Relaxed structures: AgMg(110) on ZrO2(210) (polar orthorhombic hafnia structure)

The metal film is strained to fit the substrate, and the learned potential PET-MAD placed it. DFT then relaxed the substrate's upper half and the film's two nearest planes, with the rest of the film rigid.

The strained film alone (28 Ag and 28 Mg atoms), relaxed in r2SCAN+rVV10:
56
Lattice="0 5.0843 0 -22.8257 0 0 0 0 28.6881" pbc="T T F"
Mg -1.187 0.441 15.922
Mg -19.547 3.065 16.193
Mg -16.195 3.131 16.187
Mg -3.071 3.08 16.207
Mg -12.921 3.202 16.204
Mg -9.613 3.199 16.198
Mg -6.325 3.164 16.212
Ag -21.048 0.475 16.302
Ag -17.833 0.551 16.31
Ag -14.568 0.63 16.308
Ag -4.662 0.568 16.287
Ag -11.254 0.654 16.304
Ag -7.997 0.674 16.305
Ag -22.63 2.977 16.32
Mg -12.893 0.694 18.529
Mg -9.61 0.671 18.526
Mg -6.335 0.734 18.508
Mg -16.163 0.784 18.525
Mg -3.068 0.829 18.515
Mg -19.405 0.858 18.538
Mg -22.637 0.951 18.544
Ag -11.239 3.201 18.474
Ag -7.979 3.232 18.495
Ag -14.528 3.302 18.476
Ag -4.691 3.343 18.501
Ag -17.822 3.403 18.481
Ag -1.465 3.51 18.519
Ag -21.021 3.507 18.559
Ag -21.027 0.688 20.808
Ag -17.767 0.688 20.808
Ag -14.506 0.688 20.808
Ag -11.245 0.688 20.808
Ag -7.984 0.688 20.808
Ag -4.723 0.688 20.808
Ag -1.463 0.688 20.808
Mg -22.658 3.23 20.808
Mg -19.397 3.23 20.808
Mg -16.136 3.23 20.808
Mg -12.875 3.23 20.808
Mg -9.615 3.23 20.808
Mg -6.354 3.23 20.808
Mg -3.093 3.23 20.808
Mg -22.658 0.688 23.132
Mg -19.397 0.688 23.132
Mg -16.136 0.688 23.132
Mg -12.875 0.688 23.132
Mg -9.615 0.688 23.132
Mg -6.354 0.688 23.132
Mg -3.093 0.688 23.132
Ag -21.027 3.23 23.132
Ag -17.767 3.23 23.132
Ag -14.506 3.23 23.132
Ag -11.245 3.23 23.132
Ag -7.984 3.23 23.132
Ag -4.723 3.23 23.132
Ag -1.463 3.23 23.132

The substrate's slab alone (64 O and 32 Zr atoms), relaxed in r2SCAN+rVV10:
96
Lattice="0 5.0843 0 -22.8257 0 0 0 0 28.6881" pbc="T T F"
O -12.553 0.905 5.537
O -1.14 0.905 5.537
O -18.388 1.186 5.5
O -6.975 1.186 5.5
Zr -16.84 0.148 6.143
Zr -5.427 0.148 6.143
O -15.247 1.357 6.306
O -3.834 1.357 6.306
Zr -22.603 2.089 6.309
Zr -11.19 2.089 6.309
O -20.995 0.937 6.485
O -9.582 0.937 6.485
O -15.121 3.948 6.546
O -3.708 3.948 6.546
O -20.943 3.463 6.623
O -9.53 3.463 6.623
Zr -19.296 2.297 6.917
Zr -7.883 2.297 6.917
O -17.606 3.498 6.891
O -6.193 3.498 6.891
Zr -13.618 0.109 7.046
Zr -2.205 0.109 7.046
O -12.331 3.475 7.254
O -0.918 3.475 7.254
O -17.158 0.954 7.963
O -11.688 0.999 8.043
O -5.745 0.954 7.963
O -0.275 0.999 8.043
Zr -15.754 2.63 7.973
Zr -4.341 2.63 7.973
Zr -21.24 4.919 8.22
Zr -9.827 4.919 8.22
O -19.659 1.211 8.626
O -8.247 1.211 8.626
O -14.245 1.285 8.72
O -2.832 1.285 8.72
O -19.556 3.771 8.846
O -8.144 3.771 8.846
O -14.178 3.809 9.026
O -2.765 3.809 9.026
Zr -12.496 2.549 9.271
Zr -1.084 2.549 9.271
O -22.022 3.28 9.332
O -10.61 3.28 9.332
Zr -18.053 0.007 9.559
Zr -6.64 0.007 9.559
O -16.92 3.253 9.575
O -5.507 3.253 9.575
O -21.51 0.754 10.287
O -10.098 0.754 10.287
Zr -20.319 2.48 10.34
Zr -8.906 2.48 10.34
Zr -14.397 0.078 10.595
Zr -2.984 0.078 10.595
O -16.315 0.753 10.562
O -4.902 0.753 10.562
O -12.746 1.314 10.899
O -1.333 1.314 10.899
O -18.791 1.206 11.067
O -7.379 1.206 11.067
O -12.689 3.873 11.183
O -1.276 3.873 11.183
O -18.69 3.732 11.284
O -7.277 3.732 11.284
Zr -17.088 2.395 11.679
Zr -5.676 2.395 11.679
O -15.237 3.588 11.843
O -3.824 3.588 11.843
O -21.192 3.515 11.924
O -9.779 3.515 11.924
Zr -22.594 0.106 11.955
Zr -11.181 0.106 11.955
O -14.615 0.995 12.627
O -3.202 0.995 12.627
Zr -13.322 2.693 12.857
Zr -1.909 2.693 12.857
O -20.745 0.975 12.969
O -9.332 0.975 12.969
Zr -19.041 4.842 12.971
Zr -7.628 4.842 12.971
O -17.407 0.941 13.276
O -5.994 0.941 13.276
O -11.82 1.435 13.368
O -0.407 1.435 13.368
O -17.341 3.501 13.414
O -5.928 3.501 13.414
O -11.677 3.927 13.601
O -0.264 3.927 13.601
Zr -15.742 4.671 13.564
Zr -4.329 4.671 13.564
Zr -21.502 2.708 13.743
Zr -10.09 2.708 13.743
O -14.373 3.502 14.357
O -2.96 3.502 14.357
O -19.962 3.749 14.394
O -8.55 3.749 14.394

The strained film alone (28 Ag and 28 Mg atoms), relaxed in r2SCAN+rVV10:
56
Lattice="0 5.0843 0 -22.8257 0 0 0 0 28.6881" pbc="T T F"
Mg -19.912 0.545 16.648
Mg -16.651 0.545 16.648
Mg -13.391 0.545 16.648
Mg -10.13 0.545 16.648
Mg -6.869 0.545 16.648
Mg -3.608 0.545 16.648
Mg -0.347 0.545 16.648
Ag -21.542 3.088 16.736
Ag -18.281 3.088 16.736
Ag -15.02 3.088 16.736
Ag -11.759 3.088 16.736
Ag -8.499 3.088 16.736
Ag -5.238 3.088 16.736
Ag -1.977 3.088 16.736
Ag -21.544 0.538 18.947
Ag -18.283 0.538 18.947
Ag -15.022 0.538 18.947
Ag -11.762 0.538 18.947
Ag -8.501 0.538 18.947
Ag -5.24 0.538 18.947
Ag -1.979 0.538 18.947
Mg -19.912 3.081 18.976
Mg -16.651 3.081 18.976
Mg -13.39 3.081 18.976
Mg -10.129 3.081 18.976
Mg -6.868 3.081 18.976
Mg -3.608 3.081 18.976
Mg -0.347 3.081 18.976
Mg -19.912 0.542 21.274
Mg -16.651 0.542 21.274
Mg -13.39 0.542 21.274
Mg -10.13 0.542 21.274
Mg -6.869 0.542 21.274
Mg -3.608 0.542 21.274
Mg -0.347 0.542 21.274
Ag -21.543 3.084 21.274
Ag -18.282 3.084 21.274
Ag -15.021 3.084 21.274
Ag -11.76 3.084 21.274
Ag -8.499 3.084 21.274
Ag -5.238 3.084 21.274
Ag -1.978 3.084 21.274
Ag -21.543 0.542 23.599
Ag -18.282 0.542 23.599
Ag -15.021 0.542 23.599
Ag -11.76 0.542 23.599
Ag -8.499 0.542 23.599
Ag -5.238 0.542 23.599
Ag -1.978 0.542 23.599
Mg -19.912 3.084 23.599
Mg -16.651 3.084 23.599
Mg -13.39 3.084 23.599
Mg -10.13 3.084 23.599
Mg -6.869 3.084 23.599
Mg -3.608 3.084 23.599
Mg -0.347 3.084 23.599
